Relaxed structures: Pnma GeSe(100) on I4/mmm Nd2O2Te(101)

6 cells of GeSe(100) on 4 of Nd2O2Te(101), with [021] along [13-1]; the film is strained by +2.7% and +2.3% in the plane and −1.3% along its normal. The learned potential PET-MAD placed the film on the substrate, for up to three pairs of terminations. DFT then relaxed up to 6 Å on each side of the interface, with the rest of the substrate held and the rest of the film rigid, and the same atoms of each slab alone.

The interface (60 Ge, 40 Nd, 40 O, 60 Se and 20 Te atoms), relaxed in r2SCAN+rVV10:
220
Lattice="-6.0684 6.7419 0 -10.114 -6.7419 0 0 0 60.48" pbc="T T F"
Nd -10.114 -6.321 7.691
Nd -12.137 0.421 7.691
Nd -8.091 0.421 7.691
Nd -4.045 0.421 7.691
O -8.091 -5.306 7.831
O -10.114 1.435 7.831
O -6.068 1.435 7.831
O -2.023 1.435 7.831
Te -14.159 -2.011 8.772
Te -10.114 -2.011 8.772
Te -6.068 -2.011 8.772
Te -8.091 4.731 8.772
O -10.113 -5.63 9.813
O -12.136 1.111 9.813
O -8.091 1.112 9.813
O -4.045 1.111 9.813
Nd -12.137 -4.448 10.086
Nd -8.091 -4.448 10.086
Nd -10.114 2.294 10.086
Nd -6.068 2.294 10.086
Nd -12.137 -0.619 11.455
Nd -8.091 -0.619 11.455
Nd -4.046 -0.619 11.455
Nd -6.069 6.123 11.455
O -14.159 0.567 11.763
O -10.114 0.567 11.763
O -6.068 0.567 11.763
O -2.023 0.567 11.763
Te -10.114 -3.1 12.781
Te -6.068 -3.1 12.781
Te -8.091 3.642 12.781
Te -4.046 3.641 12.781
O -12.137 -0.033 13.746
O -8.091 -0.033 13.746
O -4.046 -0.033 13.746
O -6.068 6.709 13.746
Nd -14.16 1.079 14.096
Nd -10.114 1.079 14.096
Nd -6.068 1.079 14.096
Nd -2.023 1.079 14.096
Nd -12.137 -1.751 15.326
Nd -8.091 -1.751 15.326
Nd -4.046 -1.751 15.326
Nd -6.068 4.99 15.326
O -14.16 -0.64 15.676
O -10.114 -0.64 15.676
O -6.068 -0.64 15.676
O -2.023 -0.64 15.676
Te -10.114 -4.314 16.64
Te -12.137 2.428 16.64
Te -8.091 2.428 16.64
Te -4.046 2.428 16.64
O -12.137 -1.247 17.605
O -8.091 -1.247 17.605
O -4.046 -1.247 17.605
O -6.068 5.495 17.605
Nd -14.16 -0.135 17.955
Nd -10.114 -0.135 17.955
Nd -6.068 -0.135 17.955
Nd -2.023 -0.135 17.955
Nd -12.137 -2.965 19.185
Nd -8.091 -2.965 19.185
Nd -10.114 3.777 19.185
Nd -6.068 3.777 19.185
O -14.16 -1.854 19.535
O -10.114 -1.854 19.535
O -6.068 -1.854 19.535
O -8.091 4.888 19.535
Te -10.114 -5.528 20.5
Te -12.137 1.214 20.5
Te -8.091 1.214 20.5
Te -4.046 1.214 20.5
O -8.092 -2.457 21.462
O -4.062 -2.459 21.483
O -12.112 -2.446 21.488
O -6.065 4.294 21.47
Nd -14.16 -1.308 21.781
Nd -10.105 -1.276 21.755
Nd -6.064 -1.292 21.779
Nd -2.025 -1.314 21.799
Nd -8.106 -4.109 23.093
Nd -6.054 2.587 23.114
Nd -12.099 -4.096 23.193
Nd -10.131 2.625 23.161
O -6.127 -2.973 23.438
O -10.064 -2.944 23.424
O -8.089 3.722 23.381
O -4.019 3.732 23.364
Te -8.077 0.137 24.319
Te -10.097 -6.636 24.406
Te -3.981 0.105 24.366
Te -12.233 0.218 24.376
O -6.044 3.325 25.281
O -10.117 3.412 25.334
O -12.105 -3.185 25.369
Nd -5.926 -2.155 25.524
Nd -10.229 -1.978 25.455
Nd -4.104 4.444 25.495
O -8.127 -3.363 25.591
Nd -8.044 4.336 25.551
Ge -8.29 -4.553 26.95
Ge -6.952 0.113 28.048
Ge -10.685 1.09 27.961
Se -6.015 -3.563 28.225
Ge -3.341 -0.876 28.197
Se -8.336 2.233 28.216
Ge -12.194 -3.525 28.277
Se -9.871 -2.503 28.372
Se -13.54 -1.189 28.434
Se -4.684 1.248 28.396
Ge -5.82 4.708 28.351
Se -1.044 0.151 28.537
Se -7.261 -0.623 30.469
Se -10.915 0.569 30.472
Se -8.58 -5.068 30.555
Se -3.604 -1.738 30.554
Ge -5.961 -2.836 30.704
Ge -8.291 2.84 30.747
Se -5.954 3.95 30.703
Se -12.312 -3.887 30.784
Ge -9.62 -1.626 30.786
Ge -13.321 -0.368 30.949
Ge -4.517 1.782 30.932
Ge -0.715 0.718 31.072
Ge -8.086 -3.316 33.517
Ge -11.794 -2.192 33.517
Ge -3.029 0.055 33.517
Ge -6.737 1.179 33.517
Ge -10.446 2.302 33.517
Ge -5.389 5.673 33.517
Se -10.425 -4.365 33.804
Se -5.368 -0.994 33.804
Se -9.076 0.13 33.804
Se -12.785 1.253 33.804
Se -4.019 3.501 33.804
Se -7.728 4.624 33.804
Se -7.895 -2.679 35.984
Se -11.603 -1.555 35.984
Se -15.312 -0.431 35.984
Se -2.838 0.692 35.984
Se -6.546 1.816 35.984
Se -10.255 2.939 35.984
Ge -10.614 -5 36.272
Ge -5.557 -1.629 36.272
Ge -9.265 -0.506 36.272
Ge -12.974 0.618 36.272
Ge -4.208 2.865 36.272
Ge -7.917 3.989 36.272
Ge -8.428 -4.466 38.898
Ge -12.136 -3.342 38.898
Ge -3.371 -1.095 38.898
Ge -7.079 0.029 38.898
Ge -10.788 1.153 38.898
Ge -5.731 4.524 38.898
Se -6.09 -3.414 39.187
Se -9.798 -2.29 39.187
Se -13.507 -1.166 39.187
Se -1.033 -0.043 39.187
Se -4.741 1.081 39.187
Se -8.45 2.205 39.187
Se -8.618 -5.101 41.365
Se -12.326 -3.977 41.365
Se -3.561 -1.73 41.365
Se -7.269 -0.606 41.365
Se -10.978 0.518 41.365
Se -5.921 3.888 41.365
Ge -5.898 -2.779 41.654
Ge -9.607 -1.655 41.654
Ge -13.315 -0.532 41.654
Ge -0.841 0.592 41.654
Ge -4.55 1.716 41.654
Ge -8.258 2.839 41.654
Ge -8.086 -3.316 44.283
Ge -11.794 -2.192 44.283
Ge -3.029 0.055 44.283
Ge -6.737 1.179 44.283
Ge -10.446 2.302 44.283
Ge -5.389 5.673 44.283
Se -10.425 -4.365 44.571
Se -5.368 -0.994 44.571
Se -9.076 0.13 44.571
Se -12.785 1.253 44.571
Se -4.019 3.501 44.571
Se -7.728 4.624 44.571
Se -7.895 -2.679 46.751
Se -11.603 -1.555 46.751
Se -15.312 -0.431 46.751
Se -2.838 0.692 46.751
Se -6.546 1.816 46.751
Se -10.255 2.939 46.751
Ge -10.614 -5 47.039
Ge -5.557 -1.629 47.039
Ge -9.265 -0.506 47.039
Ge -12.974 0.618 47.039
Ge -4.208 2.865 47.039
Ge -7.917 3.989 47.039
Ge -8.415 -4.464 49.789
Ge -12.124 -3.341 49.789
Ge -3.358 -1.093 49.789
Ge -7.067 0.03 49.789
Ge -10.775 1.154 49.789
Ge -5.718 4.525 49.789
Se -6.073 -3.408 50.028
Se -9.781 -2.285 50.028
Se -13.49 -1.161 50.028
Se -1.016 -0.037 50.028
Se -4.724 1.086 50.028
Se -8.433 2.21 50.028
Se -8.602 -5.105 52.239
Se -12.31 -3.982 52.239
Se -3.545 -1.734 52.239
Se -7.253 -0.611 52.239
Se -10.962 0.513 52.239
Se -5.905 3.884 52.239
Ge -5.895 -2.798 52.472
Ge -9.603 -1.674 52.472
Ge -13.312 -0.55 52.472
Ge -0.838 0.573 52.472
Ge -4.546 1.697 52.472
Ge -8.255 2.821 52.472

The strained slab of Pnma GeSe(100) alone (60 Ge and 60 Se atoms), relaxed in r2SCAN+rVV10:
120
Lattice="-6.0684 6.7419 0 -10.114 -6.7419 0 0 0 38.4" pbc="T T F"
Ge -8.358 -4.377 7.04
Ge -12.066 -3.251 7.041
Ge -3.304 -1.004 7.04
Ge -7.01 0.118 7.04
Ge -10.718 1.243 7.04
Ge -5.662 4.614 7.038
Se -6.013 -3.315 7.253
Se -9.72 -2.192 7.255
Se -13.43 -1.068 7.254
Se -0.957 0.056 7.253
Se -4.665 1.18 7.255
Se -8.372 2.304 7.253
Se -8.537 -4.988 9.486
Se -12.247 -3.864 9.487
Se -3.481 -1.618 9.486
Se -7.189 -0.494 9.487
Se -10.896 0.628 9.485
Se -5.84 4 9.483
Ge -5.826 -2.679 9.719
Ge -9.533 -1.557 9.72
Ge -13.243 -0.431 9.719
Ge -0.769 0.693 9.718
Ge -4.477 1.815 9.721
Ge -8.186 2.939 9.719
Ge -8.021 -3.207 12.441
Ge -11.73 -2.083 12.441
Ge -2.964 0.164 12.441
Ge -6.673 1.288 12.441
Ge -10.381 2.411 12.441
Ge -5.324 5.782 12.441
Se -10.36 -4.256 12.728
Se -5.303 -0.885 12.728
Se -9.012 0.238 12.728
Se -12.72 1.362 12.728
Se -3.955 3.609 12.728
Se -7.663 4.733 12.728
Se -7.83 -2.57 14.908
Se -11.539 -1.446 14.908
Se -15.247 -0.323 14.908
Se -2.773 0.801 14.908
Se -6.482 1.925 14.908
Se -10.19 3.048 14.908
Ge -10.55 -4.892 15.196
Ge -5.493 -1.521 15.196
Ge -9.201 -0.397 15.196
Ge -12.909 0.727 15.196
Ge -4.144 2.974 15.196
Ge -7.852 4.098 15.196
Ge -8.363 -4.357 17.822
Ge -12.072 -3.233 17.822
Ge -3.306 -0.986 17.822
Ge -7.015 0.138 17.822
Ge -10.723 1.262 17.822
Ge -5.666 4.632 17.822
Se -6.025 -3.305 18.111
Se -9.734 -2.181 18.111
Se -13.442 -1.057 18.111
Se -0.968 0.066 18.111
Se -4.677 1.19 18.111
Se -8.385 2.314 18.111
Se -8.553 -4.992 20.289
Se -12.262 -3.868 20.289
Se -3.496 -1.621 20.289
Se -7.205 -0.497 20.289
Se -10.913 0.627 20.289
Se -5.856 3.997 20.289
Ge -5.834 -2.67 20.578
Ge -9.542 -1.546 20.578
Ge -13.251 -0.423 20.578
Ge -0.777 0.701 20.578
Ge -4.485 1.824 20.578
Ge -8.194 2.948 20.578
Ge -8.021 -3.207 23.207
Ge -11.73 -2.083 23.207
Ge -2.964 0.164 23.207
Ge -6.673 1.288 23.207
Ge -10.381 2.411 23.207
Ge -5.324 5.782 23.207
Se -10.36 -4.256 23.495
Se -5.303 -0.885 23.495
Se -9.012 0.238 23.495
Se -12.72 1.362 23.495
Se -3.955 3.609 23.495
Se -7.663 4.733 23.495
Se -7.83 -2.57 25.674
Se -11.539 -1.446 25.674
Se -15.247 -0.323 25.674
Se -2.773 0.801 25.674
Se -6.482 1.925 25.674
Se -10.19 3.048 25.674
Ge -10.55 -4.892 25.962
Ge -5.493 -1.521 25.962
Ge -9.201 -0.397 25.962
Ge -12.909 0.727 25.962
Ge -4.144 2.974 25.962
Ge -7.852 4.098 25.962
Ge -8.351 -4.355 28.713
Ge -12.059 -3.232 28.713
Ge -3.294 -0.984 28.713
Ge -7.002 0.139 28.713
Ge -10.711 1.263 28.713
Ge -5.654 4.634 28.713
Se -6.008 -3.299 28.951
Se -9.717 -2.176 28.951
Se -13.425 -1.052 28.951
Se -0.951 0.071 28.951
Se -4.66 1.195 28.951
Se -8.368 2.319 28.951
Se -8.538 -4.996 31.162
Se -12.246 -3.873 31.162
Se -3.481 -1.625 31.162
Se -7.189 -0.502 31.162
Se -10.897 0.622 31.162
Se -5.84 3.993 31.162
Ge -5.83 -2.689 31.395
Ge -9.539 -1.565 31.395
Ge -13.247 -0.441 31.395
Ge -0.773 0.682 31.395
Ge -4.482 1.806 31.395
Ge -8.19 2.93 31.395
